Relaxed structures from a DFT study of dicobalt hexacarbonyl tert-butylacetylene adsorbed on bare Mo(110)

They can include metastable forms and reference structures, such as a clean host or a free molecule. Learned potentials proposed many of the starting structures, and made any amorphous part.

A slab (C12Co2H10Mo88O6), relaxed in r2SCAN+rVV10 with the first 44 atoms held:
118
Lattice="12.9631 0 0 -6.1003 11.8623 0 0 0 31" pbc="T T F"
Mo 6.482 0 5
Mo 9.15 0.539 5
Mo 11.819 1.078 5
Mo 1.525 1.618 5
Mo 4.194 2.157 5
Mo 6.863 2.696 5
Mo 9.532 3.235 5
Mo -0.762 3.774 5
Mo 1.906 4.314 5
Mo 4.575 4.853 5
Mo 7.244 5.392 5
Mo -3.05 5.931 5
Mo -0.381 6.47 5
Mo 2.288 7.01 5
Mo 4.957 7.549 5
Mo 7.625 8.088 5
Mo -2.669 8.627 5
Mo 0 9.166 5
Mo 2.669 9.706 5
Mo 5.338 10.245 5
Mo -4.957 10.784 5
Mo -2.288 11.323 5
Mo 0 0 7.223
Mo 2.669 0.539 7.223
Mo 5.338 1.078 7.223
Mo 8.007 1.618 7.223
Mo 10.676 2.157 7.223
Mo 0.381 2.696 7.223
Mo 3.05 3.235 7.223
Mo 5.719 3.774 7.223
Mo 8.388 4.314 7.223
Mo -1.906 4.853 7.223
Mo 0.763 5.392 7.223
Mo 3.431 5.931 7.223
Mo 6.1 6.47 7.223
Mo 8.769 7.01 7.223
Mo -1.525 7.549 7.223
Mo 1.144 8.088 7.223
Mo 3.813 8.627 7.223
Mo 6.482 9.166 7.223
Mo -3.813 9.706 7.223
Mo -1.144 10.245 7.223
Mo 1.525 10.784 7.223
Mo 4.194 11.323 7.223
Mo 9.143 0.529 9.431
Mo 11.797 1.098 9.437
Mo 9.555 3.215 9.435
Mo -0.749 3.777 9.444
Mo 1.915 4.31 9.45
Mo 4.559 4.877 9.445
Mo -0.368 6.435 9.437
Mo -2.662 8.592 9.425
Mo -4.989 10.812 9.42
Mo 6.483 0.001 9.49
Mo 1.519 1.619 9.477
Mo 4.191 2.159 9.486
Mo 6.851 2.693 9.465
Mo 7.255 5.417 9.457
Mo -3.04 5.922 9.469
Mo 2.29 7.018 9.46
Mo 4.954 7.575 9.456
Mo 7.605 8.099 9.499
Mo 0.002 9.16 9.466
Mo 2.666 9.715 9.459
Mo 5.322 10.263 9.456
Mo -2.266 11.34 9.457
Mo 10.656 2.146 11.524
Mo 8.385 4.283 11.48
Mo -3.752 9.77 11.466
Mo 12.922 0.003 11.588
Mo 5.252 0.995 11.612
Mo 0.363 2.763 11.571
Mo 3.043 3.207 11.6
Mo 0.768 5.402 11.569
Mo 3.41 5.873 11.609
Mo -1.481 7.568 11.566
Mo 1.185 8.075 11.573
Mo 3.853 8.637 11.598
Mo 1.501 10.774 11.585
Mo 4.208 11.308 11.574
Mo 2.643 0.583 11.737
Mo 8.004 1.626 11.736
Mo 5.71 3.757 11.717
Mo -1.922 4.899 11.729
Mo 5.992 6.444 11.681
Mo 6.524 9.184 11.749
Mo -1.096 10.232 11.737
Mo 8.786 6.971 12.051
C -2.949 8.468 13.03
C -5.066 10.567 13.035
C 7.134 3.265 13.169
C 9.374 5.353 13.219
C 7.081 7.348 13.429
O -1.692 8.761 13.368
O -4.877 11.842 13.366
Co 7.474 5.118 13.63
O 7.608 2.196 13.716
O -2.513 4.92 13.762
C 6.025 6.465 13.814
H 3.644 7.963 13.752
Co 8.338 8.947 13.755
H 3.366 5.579 14.021
H 7.156 8.072 14.396
H 4.964 8.896 14.561
C 4.28 8.051 14.662
C 3.977 5.593 14.944
C 5.006 6.719 14.915
H 4.457 4.617 15.026
C 7.785 4.693 15.297
C -4.133 9.469 15.349
H 3.579 8.27 15.47
H 3.276 5.721 15.772
O 8.086 4.312 16.333
C 5.674 6.81 16.299
H 6.514 7.508 16.305
O -3.794 9.844 16.375
H 6.032 5.836 16.626
H 4.947 7.16 17.034

A slab (C12Co2H10Mo88O6), relaxed in r2SCAN+rVV10 with the first 44 atoms held:
118
Lattice="12.9631 0 0 -6.1003 11.8623 0 0 0 31" pbc="T T F"
Mo 6.482 0 5
Mo 9.15 0.539 5
Mo 11.819 1.078 5
Mo 1.525 1.618 5
Mo 4.194 2.157 5
Mo 6.863 2.696 5
Mo 9.532 3.235 5
Mo -0.762 3.774 5
Mo 1.906 4.314 5
Mo 4.575 4.853 5
Mo 7.244 5.392 5
Mo -3.05 5.931 5
Mo -0.381 6.47 5
Mo 2.288 7.01 5
Mo 4.957 7.549 5
Mo 7.625 8.088 5
Mo -2.669 8.627 5
Mo 0 9.166 5
Mo 2.669 9.706 5
Mo 5.338 10.245 5
Mo -4.957 10.784 5
Mo -2.288 11.323 5
Mo 0 0 7.223
Mo 2.669 0.539 7.223
Mo 5.338 1.078 7.223
Mo 8.007 1.618 7.223
Mo 10.676 2.157 7.223
Mo 0.381 2.696 7.223
Mo 3.05 3.235 7.223
Mo 5.719 3.774 7.223
Mo 8.388 4.314 7.223
Mo -1.906 4.853 7.223
Mo 0.763 5.392 7.223
Mo 3.431 5.931 7.223
Mo 6.1 6.47 7.223
Mo 8.769 7.01 7.223
Mo -1.525 7.549 7.223
Mo 1.144 8.088 7.223
Mo 3.813 8.627 7.223
Mo 6.482 9.166 7.223
Mo -3.813 9.706 7.223
Mo -1.144 10.245 7.223
Mo 1.525 10.784 7.223
Mo 4.194 11.323 7.223
Mo 6.463 0.017 9.43
Mo 1.537 1.645 9.445
Mo 6.907 2.66 9.426
Mo 1.892 4.309 9.445
Mo 4.629 4.799 9.389
Mo 7.27 5.355 9.446
Mo 2.253 7.034 9.411
Mo -2.679 8.641 9.449
Mo -0.018 9.195 9.445
Mo -2.306 11.333 9.441
Mo 9.156 0.528 9.457
Mo 11.822 1.077 9.495
Mo 4.195 2.152 9.464
Mo 9.553 3.218 9.463
Mo -0.748 3.804 9.458
Mo 9.907 5.937 9.465
Mo -0.376 6.505 9.487
Mo 4.988 7.515 9.47
Mo 7.604 8.06 9.479
Mo 2.658 9.714 9.472
Mo -4.968 10.775 9.469
Mo 5.313 10.216 9.551
Mo 3.374 5.793 11.448
Mo 0.12 0.182 11.644
Mo 2.663 0.592 11.599
Mo 5.362 1.011 11.557
Mo 8.017 1.605 11.565
Mo 10.671 2.189 11.556
Mo 0.451 2.837 11.619
Mo 5.738 3.719 11.579
Mo 8.35 4.306 11.588
Mo -1.901 4.912 11.588
Mo 8.764 7.049 11.585
Mo -1.58 7.589 11.588
Mo -3.829 9.74 11.591
Mo -1.206 10.267 11.559
Mo 1.542 10.816 11.603
Mo 3.075 3.152 11.742
Mo 0.692 5.449 11.718
Mo 3.745 8.437 11.698
Mo 6.065 6.408 11.788
Mo 1.044 8.213 11.775
Mo 6.466 9.305 11.795
Mo 4.179 11.316 11.842
H 7.784 5.846 12.712
C 4.695 5.071 13.033
C 2.438 6.874 12.953
C 2.954 9.857 13.026
C 5.674 7.909 13.247
C 5.852 10.751 13.205
O 11.879 0.164 13.447
O 4.492 3.801 13.378
O 1.194 6.773 13.409
O 1.678 9.706 13.416
Co 4.138 6.683 13.784
Co 4.622 9.514 13.91
C 5.5 7.896 14.604
H 8.174 8.359 14.709
H 7.374 5.952 14.884
C 3.498 6.062 15.282
C 4.151 10.32 15.389
C 7.626 8.603 15.624
H 7.326 9.652 15.57
C 6.882 6.223 15.819
C 6.404 7.684 15.793
H 6.052 5.534 15.98
O 3.046 5.622 16.235
O 3.786 10.885 16.313
H 8.298 8.477 16.475
H 7.597 6.096 16.634
C 5.704 8.006 17.113
H 4.776 7.445 17.224
H 5.476 9.068 17.195
H 6.359 7.741 17.944

The free adsorbate (C12Co2H10O6), relaxed in r2SCAN+rVV10:
30
C12Co2H10O6
C -2.471 -1.596 0.317
C -1.68 -0.295 0.389
C -2.316 0.759 -0.539
C -1.668 0.235 1.835
C -0.265 -0.442 -0.032
C 0.839 0.287 -0.162
Co 1.018 -1.585 -0.655
C 2.49 -2.03 0.218
O 3.423 -2.249 0.837
C 1.796 -1.447 -2.237
O 2.264 -1.274 -3.263
C 0.092 -3.125 -0.758
O -0.465 -4.117 -0.835
Co 1.777 1.854 -0.042
C 1.557 3.179 -1.19
O 1.349 4.036 -1.917
C 2.269 2.522 1.518
O 2.521 2.952 2.547
C 3.292 1.122 -0.621
O 4.225 0.583 -0.999
H -3.5 -1.426 0.64
H -2.034 -2.358 0.964
H -2.495 -1.985 -0.703
H -2.313 0.417 -1.575
H -3.351 0.925 -0.233
H -1.776 1.705 -0.485
H -1.196 -0.482 2.508
H -1.128 1.18 1.902
H -2.697 0.393 2.166
H 0.442 2.26 0.404

A slab (C12Co2H10Mo88O6), relaxed in rev-vdW-DF2 with the first 44 atoms held:
118
Lattice="12.98 0 0 -6.1082 11.8777 0 0 0 31.0403" pbc="T T F"
Mo 6.49 0 5.006
Mo 9.162 0.54 5.006
Mo 11.834 1.079 5.006
Mo 1.527 1.62 5.006
Mo 4.199 2.16 5.006
Mo 6.872 2.7 5.006
Mo 9.544 3.239 5.006
Mo -0.763 3.779 5.006
Mo 1.909 4.32 5.006
Mo 4.581 4.859 5.006
Mo 7.253 5.399 5.006
Mo -3.054 5.939 5.006
Mo -0.382 6.478 5.006
Mo 2.291 7.019 5.006
Mo 4.963 7.559 5.006
Mo 7.635 8.098 5.006
Mo -2.673 8.638 5.006
Mo 0 9.178 5.006
Mo 2.673 9.719 5.006
Mo 5.345 10.258 5.006
Mo -4.963 10.798 5.006
Mo -2.291 11.338 5.006
Mo 0 0 7.232
Mo 2.672 0.54 7.232
Mo 5.345 1.079 7.232
Mo 8.017 1.62 7.232
Mo 10.69 2.16 7.232
Mo 0.381 2.7 7.232
Mo 3.054 3.239 7.232
Mo 5.726 3.779 7.232
Mo 8.399 4.32 7.232
Mo -1.909 4.859 7.232
Mo 0.764 5.399 7.232
Mo 3.435 5.939 7.232
Mo 6.108 6.478 7.232
Mo 8.78 7.019 7.232
Mo -1.527 7.559 7.232
Mo 1.145 8.098 7.232
Mo 3.818 8.638 7.232
Mo 6.49 9.178 7.232
Mo -3.818 9.719 7.232
Mo -1.146 10.258 7.232
Mo 1.527 10.798 7.232
Mo 4.199 11.338 7.232
Mo 9.152 0.53 9.444
Mo 11.811 1.1 9.446
Mo 9.566 3.219 9.445
Mo -0.368 6.442 9.446
Mo -2.667 8.604 9.429
Mo -4.997 10.826 9.429
Mo 6.493 0 9.5
Mo 1.521 1.62 9.49
Mo 4.197 2.161 9.496
Mo 6.861 2.698 9.476
Mo -0.753 3.785 9.457
Mo 1.918 4.314 9.461
Mo 4.57 4.881 9.457
Mo 7.264 5.428 9.469
Mo -3.047 5.931 9.484
Mo 2.294 7.025 9.469
Mo 4.965 7.585 9.466
Mo 7.617 8.108 9.518
Mo 0.001 9.172 9.478
Mo 2.673 9.726 9.472
Mo 5.331 10.277 9.468
Mo -2.271 11.354 9.47
Mo 10.672 2.15 11.538
Mo 8.394 4.286 11.494
Mo -3.751 9.78 11.481
Mo 12.935 0.007 11.601
Mo 5.258 0.995 11.625
Mo 0.361 2.768 11.582
Mo 3.05 3.216 11.617
Mo 0.771 5.411 11.586
Mo 3.41 5.879 11.616
Mo -1.486 7.575 11.573
Mo 1.193 8.084 11.584
Mo 3.864 8.648 11.612
Mo 1.508 10.785 11.601
Mo 4.215 11.324 11.59
Mo 2.648 0.588 11.748
Mo 8.008 1.615 11.744
Mo 5.716 3.756 11.73
Mo -1.919 4.911 11.742
Mo 6.002 6.454 11.702
Mo 6.533 9.194 11.771
Mo -1.089 10.247 11.753
Mo 8.796 6.98 12.074
C -2.942 8.478 13.045
C -5.07 10.584 13.038
C 7.156 3.263 13.182
C 9.386 5.352 13.235
O -1.675 8.77 13.384
O -4.883 11.869 13.377
C 7.082 7.37 13.454
O 7.632 2.19 13.735
Co 7.475 5.124 13.657
O -2.513 4.909 13.78
C 6.022 6.484 13.841
H 3.612 7.938 13.753
Co 8.358 8.962 13.785
H 3.412 5.505 14.061
H 7.174 8.075 14.441
H 4.914 8.912 14.574
C 4.242 8.046 14.676
C 5.001 6.732 14.949
C 4.001 5.576 15.004
H 4.51 4.609 15.136
C 7.785 4.698 15.336
C -4.124 9.508 15.382
H 3.523 8.26 15.483
H 3.274 5.716 15.82
C 5.676 6.876 16.331
H 6.48 7.628 16.322
O 8.09 4.311 16.378
O -3.776 9.899 16.41
H 6.096 5.924 16.673
H 4.931 7.199 17.074

A slab (C12Co2H10Mo88O6), relaxed in vdW-DF2 with the first 44 atoms held:
118
Lattice="13.3105 0 0 -6.2638 12.1802 0 0 0 31.8308" pbc="T T F"
Mo 6.656 0 5.134
Mo 9.395 0.553 5.134
Mo 12.136 1.107 5.134
Mo 1.566 1.661 5.134
Mo 4.306 2.215 5.134
Mo 7.047 2.768 5.134
Mo 9.787 3.322 5.134
Mo -0.782 3.875 5.134
Mo 1.957 4.43 5.134
Mo 4.698 4.983 5.134
Mo 7.438 5.536 5.134
Mo -3.132 6.09 5.134
Mo -0.391 6.643 5.134
Mo 2.349 7.198 5.134
Mo 5.09 7.751 5.134
Mo 7.829 8.305 5.134
Mo -2.741 8.858 5.134
Mo 0 9.412 5.134
Mo 2.74 9.966 5.134
Mo 5.481 10.52 5.134
Mo -5.09 11.073 5.134
Mo -2.349 11.626 5.134
Mo 0 0 7.417
Mo 2.74 0.553 7.417
Mo 5.481 1.107 7.417
Mo 8.222 1.661 7.417
Mo 10.962 2.215 7.417
Mo 0.391 2.768 7.417
Mo 3.132 3.322 7.417
Mo 5.872 3.875 7.417
Mo 8.613 4.43 7.417
Mo -1.957 4.983 7.417
Mo 0.783 5.536 7.417
Mo 3.523 6.09 7.417
Mo 6.264 6.643 7.417
Mo 9.004 7.198 7.417
Mo -1.566 7.751 7.417
Mo 1.175 8.305 7.417
Mo 3.915 8.858 7.417
Mo 6.656 9.412 7.417
Mo -3.915 9.966 7.417
Mo -1.175 10.52 7.417
Mo 1.566 11.073 7.417
Mo 4.306 11.626 7.417
Mo 6.663 0 9.739
Mo 9.395 0.54 9.68
Mo 12.121 1.116 9.702
Mo 1.564 1.664 9.736
Mo 4.307 2.221 9.736
Mo 7.041 2.767 9.718
Mo 9.811 3.3 9.695
Mo -0.772 3.879 9.708
Mo 1.968 4.428 9.703
Mo 4.686 5.008 9.696
Mo 7.445 5.57 9.737
Mo 10.182 6.078 9.732
Mo -0.381 6.603 9.69
Mo 2.346 7.202 9.707
Mo 5.093 7.771 9.714
Mo -2.737 8.81 9.673
Mo -0.002 9.406 9.717
Mo 2.742 9.969 9.718
Mo 5.477 10.537 9.702
Mo -5.11 11.099 9.683
Mo -2.326 11.639 9.706
Mo 7.811 8.305 9.763
Mo 10.944 2.2 11.836
Mo 8.606 4.412 11.806
Mo -3.872 10.076 11.792
Mo 5.381 1.016 11.916
Mo 0.37 2.834 11.874
Mo 3.137 3.338 11.916
Mo 0.78 5.552 11.88
Mo 3.515 6.039 11.909
Mo -1.532 7.754 11.858
Mo 1.22 8.278 11.879
Mo 3.945 8.859 11.881
Mo 1.552 11.059 11.894
Mo 4.344 11.613 11.887
Mo 6.992 12.168 11.911
Mo 2.748 0.645 12.028
Mo 8.231 1.638 12.025
Mo 5.87 3.837 12.038
Mo -1.98 5.044 12.047
Mo 6.669 9.406 12.01
Mo -1.107 10.52 12.016
Mo 6.154 6.57 12.054
Mo 8.996 7.199 12.462
C 7.321 3.312 13.535
C -3.058 8.62 13.466
C -4.836 11.025 13.46
C 9.583 5.498 13.65
O -1.805 8.979 13.719
O 1.305 0.102 13.787
C 7.169 7.762 13.757
O 7.755 2.208 14.059
Co 7.697 5.16 14.081
H 6.837 8.829 14.139
O 10.689 5.081 14.15
Co -4.695 9.305 14.195
C 6.417 6.726 14.347
H 3.873 8 14.349
H 3.917 5.454 14.818
H 4.998 9.075 15.219
C 4.458 8.127 15.272
C 5.404 6.913 15.509
C 4.536 5.647 15.702
C 8.019 4.694 15.79
H 5.151 4.76 15.87
C -4.342 9.616 15.934
H 3.739 8.203 16.092
H 3.869 5.77 16.558
H 6.807 8.095 16.735
O 8.318 4.291 16.828
C 6.172 7.213 16.837
O -4.056 9.854 17.027
H 6.795 6.377 17.147
H 5.452 7.406 17.635
